Relaxed crystal structures

TiSe (P63/mmc), relaxed in r2SCAN+D4:
{"group": "P6_3/mmc", "cell": {"a": 3.527, "c": 6.613}, "sites": [["Ti", "2a", 0, 0, 0], ["Se", "2c", "1/3", "2/3", 0.25]]}

TiSe (P-6m2), relaxed in r2SCAN+D4:
{"group": "P-6m2", "cell": {"a": 3.406, "c": 3.373}, "sites": [["Ti", "1a", 0, 0, 0], ["Se", "1d", "1/3", "2/3", 0.5]]}

Ti3Se4 (P63/m), relaxed in r2SCAN+D4:
{"group": "P6_3/m", "cell": {"a": 9.848, "c": 3.572}, "sites": [["Ti", "6h", 0.4891, 0.1316, 0.25], ["Se", "2c", "1/3", "2/3", 0.25], ["Se", "6h", 0.3513, 0.3025, 0.25]]}

TiSe2 (R-3m), relaxed in r2SCAN+D4:
{"group": "R-3m", "cell": {"a": 3.548, "c": 20.248}, "sites": [["Ti", "3a", 0, 0, 0], ["Se", "6c", 0, 0, 0.4083]]}

TiSe7 (P21/m), relaxed in r2SCAN+D4:
{"group": "P2_1/m", "cell": {"a": 7.618, "b": 3.556, "c": 19.756, "beta": 132.23}, "sites": [["Ti", "2e", 0.9136, 0.25, 0.7296], ["Se", "2e", 0.2603, 0.75, 0.8163], ["Se", "2e", 0.1708, 0.25, 0.9095], ["Se", "2e", 0.1418, 0.25, 0.6708], ["Se", "2e", 0.0039, 0.75, 0.9412], ["Se", "2e", -0.0257, 0.75, 0.553], ["Se", "2e", 0.6608, 0.75, 0.7272], ["Se", "2e", 0.6391, 0.75, 0.6028]]}

TiSe5 (Fmm2), relaxed in r2SCAN+D4:
{"group": "Fmm2", "cell": {"a": 3.617, "b": 12.361, "c": 13.632}, "sites": [["Ti", "4a", 0, 0, 0], ["Se", "4a", 0, 0, 0.6403], ["Se", "8c", 0, 0.1786, 0.1124], ["Se", "8c", 0, 0.0944, 0.391]]}

TiSe5 (P21/m), relaxed in r2SCAN+D4:
{"group": "P2_1/m", "cell": {"a": 8.871, "b": 3.563, "c": 12.225, "beta": 116.92}, "sites": [["Ti", "2e", 0.8883, 0.25, 0.2133], ["Se", "2e", 0.132, 0.75, 0.2935], ["Se", "2e", 0.0596, 0.25, 0.0826], ["Se", "2e", 0.0589, 0.25, 0.4564], ["Se", "2e", 0.6998, 0.75, 0.0543], ["Se", "2e", 0.6916, 0.75, 0.242]]}
